Relaxed structures: P-6m2 NbN(10-10) on Fm-3m ScAs(100)

9 cells of NbN(10-10) on 5 of ScAs(100), with [1-210] along [01-3]; the film is strained by +0.4% and −2.2% in the plane and +0.6% along its normal. The learned potential PET-MAD placed the film on the substrate, for up to three pairs of terminations. DFT then relaxed up to 6 Å on each side of the interface, with the rest of the substrate held and the rest of the film rigid, and the same atoms of each slab alone.

The interface (25 As, 45 N, 45 Nb and 25 Sc atoms), relaxed in r2SCAN+rVV10:
140
Lattice="3.868 7.7361 0 -7.7361 3.868 0 0 0 38.4" pbc="T T F"
As -1.932 1.936 7.034
As -5.8 5.804 7.034
As -1.932 5.804 7.034
As 1.936 5.804 7.034
As -1.932 9.672 7.034
Sc -0.002 0.005 7.214
Sc -3.87 3.873 7.214
Sc -0.002 3.873 7.214
Sc -3.87 7.741 7.214
Sc -0.002 7.741 7.214
Sc -1.934 1.936 9.832
Sc -5.802 5.804 9.832
Sc -1.934 5.804 9.832
Sc 1.934 5.804 9.832
Sc -1.934 9.672 9.832
As -0.001 0.001 9.853
As -3.869 3.869 9.853
As -0.001 3.869 9.853
As -3.869 7.737 9.853
As -0.001 7.737 9.853
Sc 0 0 12.571
As -1.934 1.934 12.571
Sc -3.868 3.868 12.571
Sc 0 3.868 12.571
As -5.802 5.802 12.571
As -1.934 5.802 12.571
As 1.934 5.802 12.571
Sc -3.868 7.736 12.571
Sc 0 7.736 12.571
As -1.934 9.67 12.571
Sc -5.801 5.8 15.185
Sc -1.922 1.952 15.286
As 0.038 3.843 15.348
As -7.713 3.903 15.348
As -3.903 3.889 15.345
Sc -1.942 5.781 15.285
Sc 1.956 5.792 15.287
As -3.889 7.697 15.344
As 0.001 7.734 15.261
Sc -1.954 9.678 15.287
Sc -0.01 7.744 17.907
As -1.97 1.926 17.967
As -1.891 5.803 17.969
As 1.928 5.835 17.967
As -1.933 9.634 17.965
Sc -3.715 3.87 18.157
Sc -0.13 3.856 18.169
Sc -3.886 7.878 18.164
Sc -3.867 11.457 18.18
As -5.798 5.788 18.555
N -0.53 3.242 20.393
N -3.281 4.432 20.392
N -4.424 8.265 20.384
N -3.249 11.012 20.391
N -5.771 5.771 20.487
N 0.627 5.774 20.539
N -1.887 7.101 20.544
N 1.968 8.307 20.532
N -0.564 9.623 20.537
Nb -2.545 2.538 21.073
Nb -1.257 5.133 21.083
Nb 2.598 6.415 21.079
Nb -2.531 8.99 21.079
Nb 0.004 1.268 21.158
Nb -5.135 3.8 21.161
Nb 1.33 3.868 21.161
Nb -3.807 6.403 21.151
Nb 0.034 7.703 21.227
N -3.835 9.636 22.817
N -1.252 1.91 22.855
N -3.839 3.194 22.865
N -6.419 4.479 22.86
N 0.036 4.476 22.867
N -2.551 5.76 22.855
N -5.118 7.058 22.857
N 1.325 7.054 22.895
N -1.257 8.352 22.897
Nb 0.678 2.548 23.723
Nb -1.902 3.834 23.709
Nb -4.479 5.122 23.722
Nb 1.972 5.126 23.72
Nb -0.615 6.406 23.733
Nb -3.189 7.705 23.716
Nb 3.255 7.701 23.717
Nb 0.681 9.001 23.732
Nb -1.905 10.28 23.72
N -0.611 3.191 25.432
N -3.19 4.48 25.432
N -5.769 5.769 25.432
N 0.678 5.769 25.432
N -1.901 7.059 25.432
N -4.479 8.348 25.432
N 1.968 8.348 25.432
N -0.611 9.637 25.432
N -3.19 10.927 25.432
Nb 0.032 1.256 26.294
Nb -2.547 2.545 26.294
Nb -5.125 3.834 26.294
Nb 1.321 3.834 26.294
Nb -1.257 5.123 26.294
Nb -3.836 6.413 26.294
Nb 2.611 6.413 26.294
Nb 0.032 7.702 26.294
Nb -2.547 8.992 26.294
N -1.259 1.9 28.002
N -3.837 3.189 28.002
N -6.416 4.479 28.002
N 0.031 4.479 28.002
N -2.548 5.768 28.002
N -5.127 7.057 28.002
N 1.32 7.057 28.002
N -1.259 8.347 28.002
N -3.837 9.636 28.002
Nb 0.676 2.544 28.872
Nb -1.903 3.833 28.872
Nb -4.482 5.123 28.872
Nb 1.965 5.123 28.872
Nb -0.614 6.412 28.872
Nb -3.192 7.701 28.872
Nb 3.254 7.701 28.872
Nb 0.676 8.991 28.872
Nb -1.903 10.28 28.872
N -0.614 3.189 30.552
N -3.193 4.478 30.552
N -5.771 5.768 30.552
N 0.675 5.768 30.552
N -1.903 7.057 30.552
N -4.482 8.346 30.552
N 1.965 8.346 30.552
N -0.614 9.636 30.552
N -3.193 10.925 30.552
Nb 0.031 1.257 31.427
Nb -2.548 2.546 31.427
Nb -5.127 3.835 31.427
Nb 1.32 3.835 31.427
Nb -1.259 5.125 31.427
Nb -3.837 6.414 31.427
Nb 2.609 6.414 31.427
Nb 0.031 7.703 31.427
Nb -2.548 8.993 31.427

The strained slab of P-6m2 NbN(10-10) alone (45 N and 45 Nb atoms), relaxed in r2SCAN+rVV10:
90
Lattice="3.868 7.7361 0 -7.7361 3.868 0 0 0 24" pbc="T T F"
N -0.608 3.189 6.52
N -3.187 4.478 6.52
N -5.766 5.767 6.52
N 0.681 5.767 6.52
N -1.898 7.057 6.52
N -4.476 8.346 6.52
N 1.97 8.346 6.52
N -0.608 9.636 6.52
N -3.187 10.925 6.52
Nb 0.036 1.255 7.139
Nb -2.543 2.545 7.139
Nb -5.121 3.834 7.139
Nb 1.325 3.834 7.139
Nb -1.253 5.123 7.139
Nb -3.832 6.413 7.139
Nb 2.615 6.413 7.139
Nb 0.036 7.702 7.139
Nb -2.543 8.992 7.139
N -1.253 1.9 8.905
N -3.831 3.189 8.905
N -6.41 4.478 8.905
N 0.037 4.478 8.905
N -2.542 5.768 8.905
N -5.121 7.057 8.905
N 1.326 7.057 8.905
N -1.253 8.346 8.905
N -3.831 9.636 8.905
Nb 0.681 2.544 9.761
Nb -1.897 3.833 9.761
Nb -4.476 5.123 9.762
Nb 1.971 5.123 9.761
Nb -0.608 6.412 9.762
Nb -3.187 7.702 9.761
Nb 3.26 7.702 9.761
Nb 0.681 8.991 9.761
Nb -1.897 10.28 9.761
N -0.607 3.191 11.482
N -3.185 4.48 11.482
N -5.764 5.769 11.482
N 0.683 5.769 11.482
N -1.896 7.059 11.482
N -4.475 8.348 11.482
N 1.972 8.348 11.482
N -0.606 9.637 11.482
N -3.185 10.927 11.482
Nb 0.037 1.255 12.344
Nb -2.542 2.545 12.344
Nb -5.121 3.834 12.344
Nb 1.326 3.834 12.344
Nb -1.253 5.123 12.344
Nb -3.831 6.413 12.344
Nb 2.615 6.413 12.344
Nb 0.037 7.702 12.344
Nb -2.542 8.992 12.344
N -1.254 1.9 14.052
N -3.833 3.189 14.052
N -6.411 4.479 14.052
N 0.035 4.479 14.052
N -2.543 5.768 14.052
N -5.122 7.057 14.052
N 1.325 7.057 14.052
N -1.254 8.347 14.052
N -3.833 9.636 14.052
Nb 0.68 2.544 14.922
Nb -1.898 3.833 14.922
Nb -4.477 5.123 14.922
Nb 1.97 5.122 14.922
Nb -0.609 6.412 14.922
Nb -3.188 7.701 14.922
Nb 3.259 7.701 14.922
Nb 0.68 8.991 14.922
Nb -1.898 10.28 14.922
N -0.609 3.189 16.602
N -3.188 4.478 16.602
N -5.767 5.768 16.602
N 0.68 5.768 16.602
N -1.899 7.057 16.602
N -4.477 8.346 16.602
N 1.969 8.346 16.602
N -0.609 9.636 16.602
N -3.188 10.925 16.602
Nb 0.035 1.256 17.477
Nb -2.543 2.546 17.477
Nb -5.122 3.835 17.477
Nb 1.325 3.835 17.477
Nb -1.254 5.125 17.477
Nb -3.833 6.414 17.477
Nb 2.614 6.414 17.477
Nb 0.036 7.703 17.477
Nb -2.543 8.992 17.477
